Relaxed surfaces of LaAl3 (P63/mmc)

Miller indices refer to the conventional cell with roughly a = 6.7 Å, c = 4.6 Å. A slab's termination, or an adsorbate's site, needn't be the most stable one. Unless it was free, the lattice is the bulk crystal's, which may come from another functional.

A (10-10) slab (18 Al and 6 La atoms), relaxed in r2SCAN:
24
Lattice="4.5697 0 0 0 6.7316 0 0 0 31.1861" pbc="T T F"
La 3.427 0 7.997
Al 3.427 3.366 8.205
Al 1.142 1.992 8.958
Al 1.142 4.739 8.958
Al 3.427 1.991 10.578
Al 3.427 4.741 10.578
Al 1.142 3.366 11.323
La 1.142 0 11.729
La 3.427 3.366 13.653
Al 3.427 0 14.012
Al 1.142 1.37 14.803
Al 1.142 5.361 14.803
Al 3.427 1.37 16.383
Al 3.427 5.361 16.383
Al 1.142 0 17.174
La 1.142 3.366 17.533
La 3.427 0 19.457
Al 3.427 3.366 19.863
Al 1.142 1.991 20.608
Al 1.142 4.741 20.608
Al 3.427 1.992 22.228
Al 3.427 4.739 22.228
Al 1.142 3.366 22.981
La 1.142 0 23.189

A (0001) slab (18 Al and 6 La atoms), relaxed in r2SCAN:
24
Lattice="6.7316 0 0 -3.3658 5.8298 0 0 0 27.0642" pbc="T T F"
Al 0 1.59 7.916
La 3.366 1.943 7.894
Al -1.989 5.035 7.916
Al 1.989 5.035 7.916
Al 1.406 0.812 10.141
Al 5.325 0.812 10.141
La 0 3.887 10.105
Al 3.366 4.206 10.141
Al 0 1.599 12.397
La 3.366 1.943 12.397
Al -1.981 5.03 12.397
Al 1.981 5.03 12.397
Al 1.385 0.8 14.667
Al 5.347 0.8 14.667
La 0 3.887 14.667
Al 3.366 4.23 14.667
Al 0 1.624 16.923
Al -1.959 5.018 16.923
Al 1.959 5.018 16.923
La 3.366 1.943 16.959
Al 1.377 0.795 19.148
Al 5.355 0.795 19.148
Al 3.366 4.24 19.148
La 0 3.887 19.17

A (11-20) slab (24 Al and 8 La atoms), relaxed in r2SCAN:
32
Lattice="4.5697 0 0 0 11.6595 0 0 0 28.4878" pbc="T T F"
Al 1.142 5.019 7.894
Al 3.427 6.641 7.894
Al 3.427 4.25 9.176
Al 1.142 7.409 9.176
La 1.142 2.034 9.342
La 3.427 9.626 9.342
Al 1.142 5.076 10.617
Al 3.427 6.584 10.617
Al 3.427 0.784 11.166
Al 1.142 10.875 11.166
Al 1.142 1.582 12.551
La 3.427 3.876 12.592
La 1.142 7.784 12.592
Al 3.427 10.078 12.551
Al 3.427 0.788 13.936
Al 1.142 10.872 13.936
Al 1.142 5.042 14.552
Al 3.427 6.618 14.552
La 1.142 1.954 15.896
Al 3.427 4.248 15.937
Al 1.142 7.412 15.937
La 3.427 9.706 15.896
Al 1.142 5.045 17.322
Al 3.427 6.614 17.322
Al 3.427 0.754 17.871
Al 1.142 10.905 17.871
La 3.427 3.796 19.146
La 1.142 7.863 19.146
Al 1.142 1.58 19.312
Al 3.427 10.08 19.312
Al 3.427 0.811 20.594
Al 1.142 10.849 20.594

A (10-11) slab (18 Al and 6 La atoms), relaxed in r2SCAN:
24
Lattice="6.7316 0 0 3.3658 7.4073 0 0 0 25.6108" pbc="T T F"
Al 5.358 4.087 8.016
Al 8.105 4.087 8.016
La 3.366 6.339 8.946
Al 6.732 6.136 9.126
Al 6.732 2.184 9.299
La 3.366 1.949 9.512
Al 5.339 4.239 10.664
Al 8.124 4.239 10.664
Al 5.357 6.942 11.415
Al 8.107 6.942 11.415
La 6.732 1.82 12.504
Al 3.366 1.644 12.692
Al 6.732 5.044 12.919
La 3.366 4.868 13.106
Al 5.357 7.153 14.196
Al 8.107 7.153 14.196
Al 1.973 2.449 14.946
Al 4.759 2.449 14.946
La 6.732 4.739 16.098
Al 3.366 4.504 16.311
Al 3.366 0.552 16.485
La 6.732 0.349 16.665
Al 1.992 2.601 17.595
Al 4.739 2.601 17.595
